Relaxed crystal structures

Ti2Nb2C3S (P63/mmc), relaxed in r2SCAN:
{"group": "P6_3/mmc", "cell": {"a": 3.175, "c": 21.66}, "sites": [["Ti", "4e", 0, 0, 0.1714], ["Nb", "4f", "1/3", "2/3", 0.0612], ["S", "2c", "1/3", "2/3", 0.25], ["C", "2a", 0, 0, 0], ["C", "4f", "1/3", "2/3", 0.6204]]}

Hf2Ti2C3S (P63/mmc), relaxed in r2SCAN:
{"group": "P6_3/mmc", "cell": {"a": 3.25, "c": 21.924}, "sites": [["Ti", "4e", 0, 0, 0.172], ["Hf", "4f", "1/3", "2/3", 0.0594], ["S", "2c", "1/3", "2/3", 0.25], ["C", "2a", 0, 0, 0], ["C", "4f", "1/3", "2/3", 0.6247]]}

Ti2Mo2C3P (P63/mmc), relaxed in r2SCAN:
{"group": "P6_3/mmc", "cell": {"a": 3.082, "c": 21.79}, "sites": [["Mo", "4e", 0, 0, 0.1702], ["Ti", "4f", "1/3", "2/3", 0.0576], ["P", "2c", "1/3", "2/3", 0.25], ["C", "2a", 0, 0, 0], ["C", "4f", "1/3", "2/3", 0.615]]}

Ti2V2C3P (P63/mmc), relaxed in r2SCAN:
{"group": "P6_3/mmc", "cell": {"a": 3.055, "c": 20.908}, "sites": [["V", "4e", 0, 0, 0.1709], ["Ti", "4f", "1/3", "2/3", 0.0586], ["P", "2c", "1/3", "2/3", 0.25], ["C", "2a", 0, 0, 0], ["C", "4f", "1/3", "2/3", 0.6206]]}

Sc2Nb2C3S (P63/mmc), relaxed in r2SCAN:
{"group": "P6_3/mmc", "cell": {"a": 3.284, "c": 22.132}, "sites": [["Sc", "4e", 0, 0, 0.1691], ["Nb", "4f", "1/3", "2/3", 0.0549], ["S", "2c", "1/3", "2/3", 0.25], ["C", "2a", 0, 0, 0], ["C", "4f", "1/3", "2/3", 0.6144]]}

Zr4C3N (P63/mmc), relaxed in r2SCAN:
{"group": "P6_3/mmc", "cell": {"a": 3.305, "c": 21.977}, "sites": [["Zr", "4e", 0, 0, 0.1825], ["Zr", "4f", "1/3", "2/3", 0.0606], ["N", "2c", "1/3", "2/3", 0.25], ["C", "2a", 0, 0, 0], ["C", "4f", "1/3", "2/3", 0.6263]]}

TiNbC2 (P63/mmc), relaxed in r2SCAN:
{"group": "P6_3/mmc", "cell": {"a": 3.121, "c": 20.569}, "sites": [["Nb", "4e", 0, 0, 0.1803], ["Ti", "4f", "1/3", "2/3", 0.0588], ["C", "2c", "1/3", "2/3", 0.25], ["C", "2a", 0, 0, 0], ["C", "4f", "1/3", "2/3", 0.6206]]}
